Relaxed point defects in CsZn4Ga5Se9Te3 (P1)

Each is one defect in a periodic cell, named by the atoms that it adds and removes. Nearby atoms may have rearranged, and its site needn't be the most stable one. Unless it was free, the lattice is the bulk crystal's, which may come from another functional.

Zn in place of one Te atom (Cs3Ga15Se27Te8Zn13, charge -1, atomic moments summing to 0.6 μB), relaxed in r2SCAN+rVV10:
66
Lattice="-6.2436 3.6033 -7.6682 5.3731 -4.8875 -7.686 -8.8544 -12.0448 7.7651" pbc="T T T"
Ga -1.875 -4.414 -11.957
Zn -3.484 0.696 -10.217
Se -1.043 -3.202 -10.005
Se -4.419 -1.487 -9.453
Ga 0.802 -4.521 -9.17
Se -5.213 -8.175 -8.889
Se -0.025 -6.572 -8.247
Ga -6.265 -1.025 -7.996
Cs -3.499 -4.991 -7.716
Zn -6.966 -7.826 -7.198
Te 1.953 -3.39 -7.076
Te -6.923 -3.365 -7.024
Te -1.851 -1.648 -6.656
Te -7.921 -10.173 -6.521
Te -5.248 0.333 -5.956
Te -2.594 -8.239 -5.94
Se -6.089 -6.577 -5.269
Se 2.755 -6.574 -5.3
Ga -8.88 -2.87 -5.278
Ga 0.014 -2.858 -5.325
Ga -5.95 -11.409 -5.107
Se -9.833 -4.992 -4.775
Se -0.922 -5.007 -4.814
Ga -9.696 -9.74 -4.698
Ga -0.831 -9.727 -4.675
Ga -3.526 -1.258 -4.702
Se -7.192 -13.458 -4.644
Se -1.786 -11.856 -4.186
Ga -4.532 -8.044 -4.185
Se -4.437 -3.402 -4.195
Se -10.68 -11.852 -4.149
Zn -8.008 -6.239 -3.74
Zn 0.868 -6.233 -3.727
Se 0.844 -1.567 -3.466
Se -8.046 -1.628 -3.383
Se -5.395 -10.036 -3.147
Zn -2.585 -4.567 -3.067
Zn -8.87 -13.03 -2.974
Zn -11.546 -4.563 -3.046
Se 0.122 -8.452 -2.855
Se -8.774 -8.447 -2.902
Se -2.615 0.025 -2.876
Zn -6.128 -2.973 -2.501
Zn -3.444 -11.401 -2.441
Se -12.519 -6.756 -2.328
Se -3.608 -6.748 -2.307
Se -7.021 -5.143 -1.786
Se -4.357 -13.591 -1.701
Ga -1.823 -8.122 -1.444
Ga -10.586 -7.982 -1.358
Se -7.961 -11.693 -1.154
Se -1.714 -3.218 -1.225
Se -2.622 -10.163 -0.503
Se -11.583 -10.068 -0.533
Ga -6.237 -13.088 -0.298
Ga -8.93 -4.837 -0.34
Cs -14.991 -8.442 0.001
Cs -6.312 -8.436 0.013
Zn -3.486 -2.893 0.443
Zn -9.736 -11.308 0.499
Zn -9.971 -6.805 0.688
Te -4.498 -5.251 1.073
Te -5.203 -11.74 1.724
Se -8.857 -10.053 2.403
Ga -7.189 -11.5 3.404
Zn -10.733 -9.775 4.024

Zn in place of one Cs atom (Cs2Ga15Se27Te9Zn13, charge +1), loosely relaxed in r2SCAN+rVV10:
66
Lattice="-6.2436 3.6033 -7.6682 5.3731 -4.8875 -7.686 -8.8544 -12.0448 7.7651" pbc="T T T"
Ga -1.842 -4.385 -11.913
Se -0.936 -3.149 -9.998
Zn -3.305 0.571 -10.038
Se -4.395 -1.532 -9.406
Ga 0.807 -4.509 -9.061
Se -5.268 -8.068 -8.844
Se -0.039 -6.557 -8.228
Ga -3.572 -9.478 -7.965
Ga -6.184 -1.042 -7.928
Cs -3.516 -4.925 -7.728
Zn -7.061 -7.801 -7.173
Te 2.096 -3.409 -7.059
Te -6.969 -3.338 -7.003
Te -1.79 -1.644 -6.663
Te -8.09 -10.167 -6.596
Te -5.264 0.451 -5.987
Te -2.553 -8.131 -5.914
Ga 0.086 -2.907 -5.405
Ga -6.187 -11.284 -5.264
Se -6.175 -6.552 -5.254
Se 2.793 -6.513 -5.23
Ga -8.906 -2.836 -5.235
Se -0.896 -4.992 -4.79
Ga -3.595 -1.242 -4.83
Se -7.095 -13.436 -4.729
Se -9.847 -4.968 -4.739
Ga -9.705 -9.72 -4.609
Ga -0.848 -9.717 -4.648
Ga -4.561 -7.988 -4.245
Se -4.465 -3.364 -4.204
Se -10.641 -11.856 -4.088
Se -1.747 -11.856 -4.144
Zn -8.047 -6.2 -3.674
Zn 0.88 -6.247 -3.696
Se 0.997 -1.639 -3.474
Se -8.039 -1.587 -3.36
Se -5.363 -10.07 -3.345
Zn -2.664 -4.646 -3.159
Zn -8.756 -12.991 -3.004
Zn -11.511 -4.524 -2.992
Se -2.673 0.141 -2.987
Se -8.81 -8.411 -2.793
Se 0.103 -8.434 -2.834
Zn -3.433 -11.386 -2.457
Zn -6.155 -2.967 -2.487
Se -3.667 -6.753 -2.316
Zn -1.086 -1.505 -2.324
Se -12.572 -6.692 -2.207
Se -7.08 -5.098 -1.709
Se -4.306 -13.551 -1.641
Ga -10.749 -8.055 -1.388
Ga -1.848 -8.098 -1.445
Se -7.901 -11.671 -1.142
Se -1.85 -3.389 -1.134
Se -2.698 -10.116 -0.51
Se -11.601 -10.076 -0.413
Ga -6.197 -13.058 -0.253
Cs -6.153 -8.499 -0.019
Zn -9.669 -11.293 0.503
Zn -3.606 -2.814 0.638
Te -9.593 -6.93 0.701
Te -4.514 -5.219 1.099
Te -5.194 -11.727 1.812
Se -8.787 -10.094 2.446
Ga -7.143 -11.423 3.502
Zn -10.584 -9.563 4.021

Zn in place of one Ga atom (Cs3Ga14Se27Te9Zn13, charge -1), relaxed in r2SCAN+rVV10:
66
Lattice="-6.2436 3.6033 -7.6682 5.3731 -4.8875 -7.686 -8.8544 -12.0448 7.7651" pbc="T T T"
Ga -1.868 -4.388 -11.95
Zn -3.439 0.633 -10.23
Se -0.996 -3.172 -10.022
Se -4.42 -1.517 -9.42
Ga 0.815 -4.511 -9.157
Se -5.232 -8.084 -8.874
Se -0.026 -6.554 -8.237
Ga -3.565 -9.515 -7.966
Ga -6.28 -1.032 -7.995
Cs -3.493 -4.915 -7.731
Zn -7.006 -7.785 -7.189
Te 1.948 -3.365 -7.07
Te -6.956 -3.366 -7.017
Te -8.036 -10.094 -6.593
Te -1.836 -1.643 -6.639
Te -5.256 0.328 -5.961
Te -2.551 -8.144 -5.92
Ga -6.206 -11.282 -5.276
Se 2.738 -6.582 -5.3
Se -6.144 -6.539 -5.251
Ga -8.897 -2.854 -5.255
Ga 0.032 -2.838 -5.298
Se -0.922 -4.982 -4.806
Se -7.124 -13.433 -4.739
Ga -0.831 -9.737 -4.672
Se -9.822 -4.989 -4.743
Ga -3.523 -1.243 -4.695
Zn -9.734 -9.729 -4.611
Se -10.672 -11.895 -4.154
Se -1.735 -11.878 -4.161
Ga -4.546 -7.986 -4.233
Se -4.447 -3.385 -4.188
Zn -8.041 -6.249 -3.654
Zn 0.868 -6.207 -3.72
Se -8.045 -1.6 -3.378
Se 0.863 -1.603 -3.411
Se -5.334 -10.086 -3.349
Zn -2.594 -4.554 -3.07
Zn -8.846 -12.997 -3.036
Zn -11.507 -4.556 -3.009
Se 0.098 -8.428 -2.865
Se -2.611 0.049 -2.877
Se -8.777 -8.422 -2.797
Zn -3.423 -11.434 -2.466
Zn -6.134 -2.952 -2.488
Se -12.547 -6.738 -2.286
Se -3.643 -6.739 -2.321
Se -4.378 -13.574 -1.694
Se -7.07 -5.091 -1.717
Ga -1.848 -8.103 -1.454
Ga -10.711 -8.086 -1.443
Se -7.946 -11.691 -1.18
Se -1.729 -3.221 -1.219
Se -11.6 -10.115 -0.508
Se -2.67 -10.14 -0.534
Ga -6.228 -13.037 -0.244
Cs -6.184 -8.537 -0.042
Cs -15.032 -8.447 0.031
Zn -9.69 -11.314 0.498
Zn -3.502 -2.901 0.451
Te -9.613 -6.953 0.691
Te -4.514 -5.261 1.068
Te -5.204 -11.709 1.762
Se -8.832 -10.131 2.458
Ga -7.167 -11.554 3.431
Zn -10.709 -9.763 4.021

Ga in place of one Se atom (Cs3Ga16Se26Te9Zn12, charge +1), loosely relaxed in r2SCAN+rVV10:
66
Lattice="-6.2436 3.6033 -7.6682 5.3731 -4.8875 -7.686 -8.8544 -12.0448 7.7651" pbc="T T T"
Ga -1.827 -4.413 -11.93
Zn -3.543 0.629 -10.099
Se -0.906 -3.227 -9.979
Se -4.401 -1.545 -9.423
Ga 0.874 -4.635 -9.104
Se -5.26 -8.072 -8.881
Se 0.007 -6.657 -8.227
Ga -3.553 -9.458 -7.984
Ga -6.27 -1.054 -7.986
Cs -3.46 -4.906 -7.735
Zn -7.042 -7.759 -7.222
Te 2.009 -3.373 -7.087
Te -6.943 -3.389 -7.019
Te -1.761 -1.56 -6.689
Te -8.036 -10.158 -6.624
Te -5.24 0.313 -5.96
Te -2.581 -8.139 -5.904
Ga 0.079 -2.861 -5.363
Se -6.163 -6.589 -5.258
Se 2.833 -6.536 -5.277
Ga -8.877 -2.857 -5.26
Ga -6.175 -11.327 -5.244
Se -7.052 -13.513 -4.804
Ga -9.829 -9.677 -4.818
Se -9.829 -5.004 -4.753
Se -0.899 -4.975 -4.841
Ga -0.802 -9.683 -4.674
Ga -3.504 -1.255 -4.723
Se -1.741 -11.817 -4.184
Ga -4.562 -8.007 -4.197
Se -4.404 -3.41 -4.242
Zn 0.898 -6.202 -3.763
Zn -7.967 -6.102 -3.687
Se -10.286 -11.776 -3.613
Se -8.012 -1.629 -3.366
Se 0.885 -1.629 -3.446
Se -5.405 -10.119 -3.304
Zn -2.57 -4.569 -3.09
Zn -11.512 -4.492 -3.051
Se -8.949 -8.389 -2.916
Se 0.121 -8.403 -2.859
Se -2.576 0.016 -2.902
Zn -8.299 -13.335 -2.749
Zn -3.431 -11.458 -2.471
Zn -6.078 -2.982 -2.528
Se -12.614 -6.675 -2.347
Se -3.645 -6.745 -2.315
Se -4.36 -13.59 -1.684
Se -7.043 -5.114 -1.692
Ga -8.933 -10.808 -1.552
Ga -1.836 -8.104 -1.46
Ga -10.849 -7.961 -1.404
Se -1.695 -3.247 -1.237
Ga -6.616 -13.14 -0.802
Se -2.695 -10.144 -0.548
Se -11.786 -9.965 -0.431
Cs -0.026 -0.064 -0.141
Cs -6.082 -8.445 0.043
Zn -3.414 -2.888 0.477
Te -9.596 -6.925 0.66
Zn -9.953 -11.1 0.777
Te -4.469 -5.22 1.088
Te -5.395 -11.844 1.525
Se -8.727 -10.026 2.487
Ga -7.151 -11.588 3.407
Zn -10.616 -9.796 4.04

Ga in place of one Se atom (Cs3Ga16Se26Te9Zn12, charge +3), relaxed in r2SCAN+rVV10:
66
Lattice="-6.2436 3.6033 -7.6682 5.3731 -4.8875 -7.686 -8.8544 -12.0448 7.7651" pbc="T T T"
Ga -1.883 -4.388 -11.948
Zn -3.978 0.302 -10.659
Se -1.012 -3.184 -9.977
Se -4.483 -1.59 -9.388
Ga 0.805 -4.549 -9.133
Se -5.281 -8.12 -8.851
Se -0.045 -6.544 -8.188
Ga -3.548 -9.461 -7.952
Ga -6.378 -1.038 -7.957
Cs -3.547 -4.999 -7.73
Zn -7.05 -7.727 -7.206
Te -6.96 -3.389 -7.012
Te 1.932 -3.371 -6.996
Te -1.976 -1.697 -6.669
Te -8.054 -10.126 -6.61
Te -5.265 0.35 -5.979
Te -2.562 -8.152 -5.896
Se -6.143 -6.542 -5.279
Se 2.763 -6.504 -5.254
Ga -0.11 -2.924 -5.349
Ga -8.888 -2.8 -5.268
Ga -6.209 -11.288 -5.202
Se -7.139 -13.465 -4.791
Se -0.978 -5.043 -4.768
Ga -0.83 -9.737 -4.671
Ga -9.69 -9.514 -4.739
Se -9.843 -4.947 -4.745
Ga -3.634 -1.258 -4.66
Se -1.777 -11.879 -4.177
Ga -4.546 -7.963 -4.213
Se -4.497 -3.409 -4.181
Se -10.569 -11.608 -3.763
Zn 0.82 -6.32 -3.738
Zn -7.923 -5.964 -3.725
Se -8.065 -1.582 -3.355
Se 0.695 -1.584 -3.436
Se -5.375 -10.069 -3.325
Zn -8.692 -13.23 -2.959
Zn -2.66 -4.561 -3.037
Zn -11.523 -4.479 -3.038
Se -8.756 -8.297 -2.855
Se -2.638 0.025 -2.869
Se 0.081 -8.484 -2.828
Zn -3.423 -11.38 -2.467
Zn -6.143 -2.911 -2.466
Se -3.681 -6.741 -2.293
Se -12.646 -6.743 -2.202
Se -4.379 -13.564 -1.723
Se -7.049 -5.079 -1.67
Ga -10.231 -10.374 -1.54
Ga -1.873 -8.096 -1.448
Ga -10.648 -7.742 -1.448
Se -1.752 -3.2 -1.23
Se -7.924 -11.711 -1.134
Se -2.72 -10.138 -0.513
Ga -6.127 -13.145 -0.183
Cs -0.043 -0.075 -0.079
Cs -6.097 -8.407 -0.035
Zn -3.481 -2.838 0.478
Te -9.595 -6.962 0.753
Zn -9.356 -11.695 0.867
Te -4.497 -5.19 1.084
Te -5.235 -11.62 1.766
Se -8.801 -10.105 2.511
Ga -7.175 -11.571 3.507
Zn -10.769 -9.821 4.05

Ga in place of one Se atom (Cs3Ga16Se26Te9Zn12, charge -1), relaxed in r2SCAN+rVV10:
66
Lattice="-6.2436 3.6033 -7.6682 5.3731 -4.8875 -7.686 -8.8544 -12.0448 7.7651" pbc="T T T"
Ga -2.013 -4.31 -11.75
Ga -0.76 -2.959 -10.168
Zn -3.483 0.669 -10.195
Se -4.396 -1.522 -9.48
Ga 0.686 -4.535 -9.071
Se -5.252 -8.105 -8.88
Se -0.034 -6.677 -8.223
Ga -3.551 -9.505 -7.984
Ga -6.23 -1.028 -7.978
Cs -3.455 -4.96 -7.787
Cs -6.208 3.529 -7.696
Zn -7.011 -7.765 -7.208
Te -6.931 -3.389 -7.047
Te 2.012 -3.384 -6.995
Te -1.82 -1.637 -6.686
Te -8.049 -10.092 -6.57
Te -2.535 -8.156 -5.936
Te -5.329 0.298 -5.878
Se 2.669 -6.603 -5.385
Se -6.141 -6.559 -5.263
Ga -8.885 -2.911 -5.28
Ga 0.049 -2.835 -5.328
Ga -6.181 -11.305 -5.242
Se -9.844 -5.043 -4.777
Se -0.946 -4.96 -4.838
Se -7.153 -13.385 -4.658
Ga -0.807 -9.748 -4.687
Ga -9.772 -9.617 -4.661
Ga -3.536 -1.229 -4.694
Se -1.742 -11.88 -4.164
Ga -4.516 -7.987 -4.249
Se -4.437 -3.397 -4.221
Se -10.637 -11.74 -4.114
Zn 0.856 -6.195 -3.796
Zn -8.031 -6.213 -3.685
Se -5.326 -10.071 -3.351
Se -8.091 -1.684 -3.413
Se 0.824 -1.599 -3.395
Zn -2.593 -4.541 -3.086
Zn -11.501 -4.558 -3.036
Zn -8.832 -12.815 -2.871
Se 0.108 -8.425 -2.891
Se -8.81 -8.406 -2.815
Se -2.633 0.001 -2.826
Zn -3.437 -11.46 -2.467
Zn -6.139 -2.944 -2.535
Se -12.563 -6.72 -2.255
Se -3.63 -6.745 -2.338
Se -4.408 -13.576 -1.665
Se -7.07 -5.113 -1.738
Ga -1.829 -8.106 -1.475
Ga -10.758 -8.088 -1.408
Se -1.701 -3.254 -1.23
Se -7.845 -11.494 -1.083
Se -2.672 -10.147 -0.553
Se -11.615 -10.108 -0.463
Ga -6.281 -13.08 -0.233
Cs -6.144 -8.461 -0.049
Zn -3.505 -2.964 0.408
Zn -9.673 -11.296 0.527
Te -9.614 -6.945 0.682
Te -4.499 -5.31 1.061
Te -5.255 -11.657 1.77
Se -8.872 -10.111 2.514
Ga -7.225 -11.543 3.488
Zn -10.774 -9.827 4.083

Ga in place of one Se atom (Cs3Ga16Se26Te9Zn12, charge -3), relaxed in r2SCAN+rVV10:
66
Lattice="-6.2436 3.6033 -7.6682 5.3731 -4.8875 -7.686 -8.8544 -12.0448 7.7651" pbc="T T T"
Ga -1.847 -4.467 -11.942
Zn -3.413 0.673 -10.233
Se -0.962 -3.18 -10.099
Se -4.406 -1.486 -9.438
Ga 0.851 -4.504 -9.193
Se -5.28 -8.052 -8.832
Se -0.001 -6.567 -8.323
Ga -3.514 -9.421 -7.952
Ga -6.298 -1.039 -8.017
Cs -3.44 -4.817 -7.734
Zn -7.046 -7.674 -7.131
Te -6.982 -3.374 -7.051
Te 1.994 -3.528 -7.043
Te -1.68 -1.465 -6.697
Te -7.959 -10.075 -6.436
Te -2.458 -7.984 -6.045
Te -5.248 0.293 -5.984
Ga 0.077 -2.82 -5.361
Se 2.776 -6.628 -5.283
Ga -8.922 -2.864 -5.291
Se -6.162 -6.48 -5.243
Ga -6.134 -11.217 -4.956
Se -7.012 -13.502 -4.912
Se -0.898 -4.941 -4.793
Ga -3.43 -1.252 -4.766
Ga -0.918 -9.606 -4.697
Se -9.921 -4.952 -4.728
Ga -9.746 -9.698 -4.571
Ga -4.76 -8.497 -4.413
Se -10.69 -11.87 -4.234
Se -4.391 -3.391 -4.248
Se -1.878 -11.709 -4.055
Zn -8.057 -6.209 -3.752
Zn 0.88 -6.205 -3.729
Se -8.045 -1.667 -3.387
Se 0.887 -1.595 -3.429
Zn -8.705 -13.04 -3.151
Zn -2.643 -4.685 -3.06
Zn -11.6 -4.433 -2.998
Se 0.095 -8.404 -2.852
Se -2.576 0.044 -2.92
Se -8.805 -8.382 -2.761
Se -5.957 -10.551 -2.615
Zn -6.097 -3.007 -2.549
Se -3.698 -6.841 -2.437
Zn -3.651 -11.535 -2.284
Se -12.538 -6.679 -2.279
Se -7.099 -5.116 -1.773
Se -4.205 -13.818 -1.604
Ga -1.922 -8.089 -1.501
Ga -7.859 -11.739 -1.375
Ga -10.749 -8.004 -1.366
Se -1.753 -3.244 -1.257
Se -11.601 -10.07 -0.52
Se -2.716 -10.121 -0.507
Ga -6.249 -13.188 -0.379
Cs -14.968 -8.476 0.032
Cs -6.186 -8.429 0.153
Zn -9.373 -10.98 0.303
Zn -3.499 -2.881 0.432
Te -9.638 -6.843 0.746
Te -4.533 -5.218 1.091
Te -5.175 -11.803 1.767
Se -8.75 -10.054 2.514
Ga -7.129 -11.533 3.44
Zn -10.659 -9.747 4.048

Ga in place of one Se atom (Cs3Ga16Se26Te9Zn12, charge +2, atomic moments summing to 0.6 μB), relaxed in r2SCAN+rVV10:
66
Lattice="-6.2436 3.6033 -7.6682 5.3731 -4.8875 -7.686 -8.8544 -12.0448 7.7651" pbc="T T T"
Ga -1.849 -4.376 -11.941
Zn -4.02 0.302 -10.699
Se -0.978 -3.165 -9.981
Se -4.474 -1.585 -9.392
Ga 0.833 -4.533 -9.126
Se -5.287 -8.108 -8.857
Se -0.027 -6.533 -8.19
Ga -3.58 -9.495 -7.966
Ga -6.366 -1.035 -7.959
Cs -3.542 -5.003 -7.736
Zn -7.052 -7.741 -7.201
Te -6.96 -3.382 -7.018
Te 1.977 -3.382 -6.99
Te -1.943 -1.731 -6.675
Te -8.077 -10.122 -6.564
Te -5.238 0.346 -5.986
Te -2.577 -8.156 -5.917
Ga -0.077 -2.92 -5.36
Se -6.147 -6.54 -5.274
Ga -8.88 -2.8 -5.258
Ga -6.186 -11.291 -5.227
Se 2.784 -6.505 -5.245
Se -7.145 -13.456 -4.789
Se -0.958 -5.041 -4.762
Se -9.825 -4.939 -4.751
Ga -0.839 -9.728 -4.693
Ga -3.584 -1.258 -4.672
Ga -9.655 -9.503 -4.623
Se -1.775 -11.865 -4.204
Ga -4.549 -7.968 -4.218
Se -4.486 -3.397 -4.179
Zn 0.829 -6.329 -3.738
Zn -7.956 -6.039 -3.694
Se -10.56 -11.544 -3.578
Se 0.691 -1.558 -3.453
Se -8.039 -1.57 -3.358
Se -5.362 -10.075 -3.335
Zn -11.519 -4.468 -3.059
Zn -2.654 -4.563 -3.04
Zn -8.644 -13.174 -2.91
Se -2.622 0.04 -2.879
Se 0.082 -8.491 -2.837
Se -8.742 -8.266 -2.788
Zn -3.421 -11.408 -2.479
Zn -6.134 -2.915 -2.456
Se -12.645 -6.656 -2.282
Se -3.679 -6.741 -2.293
Se -4.324 -13.607 -1.735
Se -7.055 -5.066 -1.671
Ga -1.873 -8.103 -1.453
Ga -10.785 -7.907 -1.486
Ga -10.647 -10.429 -1.235
Se -1.748 -3.201 -1.225
Se -7.791 -11.73 -1.127
Se -2.717 -10.144 -0.528
Ga -6.09 -13.143 -0.208
Cs 0.006 -0.05 -0.11
Cs -6.122 -8.426 -0.015
Zn -3.472 -2.831 0.49
Zn -9.463 -11.625 0.673
Te -9.658 -6.972 0.684
Te -4.48 -5.189 1.079
Te -5.203 -11.668 1.797
Se -8.842 -10.133 2.43
Ga -7.197 -11.525 3.465
Zn -10.74 -9.801 4.017

Ga in place of one Se atom (Cs3Ga16Se26Te9Zn12, charge -2, atomic moments summing to 0.5 μB), loosely relaxed in r2SCAN+rVV10:
66
Lattice="-6.2436 3.6033 -7.6682 5.3731 -4.8875 -7.686 -8.8544 -12.0448 7.7651" pbc="T T T"
Ga -1.939 -4.239 -11.668
Zn -3.479 0.651 -10.22
Ga -1.033 -2.886 -9.882
Se -4.398 -1.527 -9.478
Ga 0.627 -4.461 -9.154
Se -5.25 -8.104 -8.889
Se -0.024 -6.654 -8.237
Ga -3.541 -9.504 -8.001
Ga -6.211 -1.011 -7.965
Cs -3.439 -4.943 -7.805
Cs -6.222 3.495 -7.672
Zn -7.009 -7.776 -7.212
Te -6.92 -3.395 -7.059
Te 2.015 -3.383 -7.009
Te -1.847 -1.653 -6.704
Te -8.04 -10.105 -6.571
Te -2.533 -8.154 -5.949
Te -5.325 0.301 -5.872
Se 2.695 -6.612 -5.389
Ga 0.049 -2.839 -5.366
Se -6.145 -6.567 -5.267
Ga -8.859 -2.891 -5.279
Ga -6.185 -11.34 -5.232
Se -9.84 -5.026 -4.779
Se -0.933 -4.967 -4.841
Ga -0.799 -9.743 -4.694
Ga -9.772 -9.633 -4.668
Ga -3.494 -1.193 -4.679
Se -7.163 -13.405 -4.634
Ga -4.513 -7.991 -4.255
Se -1.743 -11.874 -4.164
Se -4.425 -3.381 -4.23
Se -10.616 -11.755 -4.118
Zn 0.895 -6.183 -3.814
Zn -8.036 -6.216 -3.69
Se -5.323 -10.072 -3.356
Se -8.064 -1.672 -3.419
Se 0.822 -1.613 -3.412
Zn -2.591 -4.528 -3.105
Zn -11.503 -4.561 -3.04
Se 0.111 -8.416 -2.902
Zn -8.856 -12.911 -2.838
Se -8.809 -8.412 -2.824
Se -2.599 0 -2.788
Zn -3.443 -11.462 -2.462
Zn -6.119 -2.929 -2.537
Se -12.567 -6.727 -2.265
Se -3.625 -6.747 -2.348
Se -7.062 -5.115 -1.751
Se -4.405 -13.573 -1.666
Ga -1.821 -8.101 -1.477
Ga -10.757 -8.09 -1.416
Se -1.71 -3.272 -1.23
Se -7.843 -11.497 -1.099
Se -2.667 -10.147 -0.556
Se -11.614 -10.112 -0.484
Ga -6.291 -13.087 -0.236
Cs -6.144 -8.462 -0.048
Zn -3.51 -2.939 0.401
Zn -9.679 -11.326 0.508
Te -9.608 -6.946 0.673
Te -4.493 -5.305 1.061
Te -5.254 -11.663 1.769
Se -8.881 -10.128 2.5
Ga -7.233 -11.556 3.478
Zn -10.783 -9.852 4.092

Ga in place of one Se atom (Cs3Ga16Se26Te9Zn12, charge -4, atomic moments summing to 0.6 μB), relaxed in r2SCAN+rVV10:
66
Lattice="-6.2436 3.6033 -7.6682 5.3731 -4.8875 -7.686 -8.8544 -12.0448 7.7651" pbc="T T T"
Ga -1.843 -4.455 -11.936
Zn -3.389 0.67 -10.275
Se -0.953 -3.155 -10.11
Se -4.407 -1.485 -9.459
Ga 0.825 -4.509 -9.184
Se -5.247 -8.066 -8.874
Se -0.024 -6.584 -8.317
Ga -3.517 -9.506 -8.009
Ga -6.273 -1.03 -7.997
Cs -3.442 -4.851 -7.727
Zn -7.028 -7.728 -7.163
Te 1.982 -3.559 -7.034
Te -6.958 -3.369 -7.021
Te -1.692 -1.475 -6.695
Te -7.896 -10.118 -6.513
Te -2.538 -8.06 -6.04
Te -5.232 0.327 -5.972
Ga 0.064 -2.843 -5.366
Se 2.77 -6.629 -5.287
Se -6.123 -6.541 -5.268
Ga -8.928 -2.865 -5.288
Se -6.954 -13.382 -4.894
Ga -5.919 -11.01 -4.845
Se -0.925 -4.957 -4.79
Ga -3.423 -1.24 -4.76
Ga -9.704 -9.719 -4.718
Ga -0.958 -9.632 -4.684
Se -9.912 -4.957 -4.72
Se -10.689 -11.866 -4.295
Ga -4.793 -8.564 -4.322
Se -4.374 -3.379 -4.239
Se -1.932 -11.718 -4.016
Zn -8.029 -6.246 -3.792
Zn 0.867 -6.212 -3.739
Se 0.885 -1.607 -3.452
Se -8.039 -1.661 -3.391
Zn -8.671 -12.975 -3.198
Zn -2.63 -4.666 -3.021
Zn -11.628 -4.445 -3.007
Se -8.797 -8.435 -2.886
Se 0.084 -8.405 -2.863
Se -2.593 0.056 -2.906
Zn -6.1 -3.012 -2.561
Se -3.666 -6.802 -2.382
Se -6.005 -10.499 -2.347
Se -12.54 -6.705 -2.323
Zn -3.721 -11.499 -2.202
Se -7.071 -5.124 -1.823
Se -4.23 -13.813 -1.569
Ga -1.905 -8.073 -1.471
Ga -10.709 -8.035 -1.48
Ga -7.942 -11.741 -1.329
Se -1.728 -3.218 -1.231
Se -11.618 -10.065 -0.565
Se -2.675 -10.101 -0.47
Ga -6.304 -13.196 -0.375
Cs -14.932 -8.45 0.041
Cs -6.209 -8.392 0.265
Zn -9.418 -10.967 0.356
Zn -3.503 -2.88 0.43
Te -9.628 -6.926 0.584
Te -4.546 -5.207 1.108
Te -5.2 -11.803 1.725
Se -8.791 -10.048 2.544
Ga -7.148 -11.535 3.408
Zn -10.702 -9.696 4.08

Ga in place of one Te atom (Cs3Ga16Se27Te8Zn12, charge +1), loosely relaxed in r2SCAN+rVV10:
66
Lattice="-6.2436 3.6033 -7.6682 5.3731 -4.8875 -7.686 -8.8544 -12.0448 7.7651" pbc="T T T"
Ga -1.867 -4.372 -11.968
Zn -3.479 0.644 -10.236
Se -0.986 -3.113 -10.067
Se -4.406 -1.52 -9.447
Ga 0.787 -4.501 -9.192
Se -5.114 -8.189 -9.033
Se -0.038 -6.558 -8.269
Ga -6.257 -1.034 -8.003
Cs -3.401 -4.865 -7.8
Zn -6.781 -7.346 -7.653
Te 1.911 -3.378 -7.076
Te -6.942 -3.411 -7.046
Te -1.84 -1.63 -6.642
Te -2.536 -8.142 -5.961
Te -5.263 0.325 -5.97
Ga -7.581 -9.514 -5.612
Ga -6.039 -11.315 -5.313
Se 2.747 -6.556 -5.314
Ga 0.002 -2.85 -5.3
Ga -8.871 -2.837 -5.289
Se -6.482 -7.241 -5.229
Se -7.097 -13.396 -4.76
Se -9.836 -4.994 -4.849
Se -0.936 -5 -4.82
Ga -0.797 -9.738 -4.692
Ga -9.807 -9.594 -4.709
Ga -3.55 -1.259 -4.715
Se -1.733 -11.88 -4.202
Se -10.649 -11.777 -4.189
Ga -4.426 -8.183 -4.19
Se -4.469 -3.424 -4.234
Zn 0.875 -6.195 -3.744
Zn -8.252 -6.221 -3.549
Se -8.044 -1.595 -3.404
Se 0.814 -1.624 -3.386
Se -5.253 -10.21 -3.237
Zn -8.802 -12.94 -3.059
Zn -11.54 -4.64 -3.133
Zn -2.597 -4.529 -3.098
Se 0.093 -8.43 -2.874
Se -2.631 0.025 -2.885
Se -8.941 -8.421 -2.722
Zn -6.126 -2.936 -2.533
Zn -3.356 -11.563 -2.437
Se -3.682 -6.746 -2.373
Se -12.625 -6.7 -2.217
Se -7.028 -5.126 -1.78
Se -4.358 -13.634 -1.603
Ga -1.863 -8.065 -1.5
Ga -10.865 -8.097 -1.343
Se -7.946 -11.65 -1.176
Se -1.729 -3.249 -1.225
Se -11.664 -10.157 -0.475
Se -2.677 -10.149 -0.546
Ga -6.282 -13.075 -0.261
Ga -8.856 -4.698 -0.277
Cs -6.137 -8.51 -0.085
Cs -15.045 -8.414 0.095
Zn -3.496 -2.869 0.435
Zn -9.705 -11.312 0.51
Te -9.537 -7.023 0.672
Te -4.494 -5.245 1.044
Te -5.314 -11.671 1.772
Se -8.861 -10.12 2.482
Ga -7.263 -11.563 3.507
Zn -10.728 -9.783 4.06
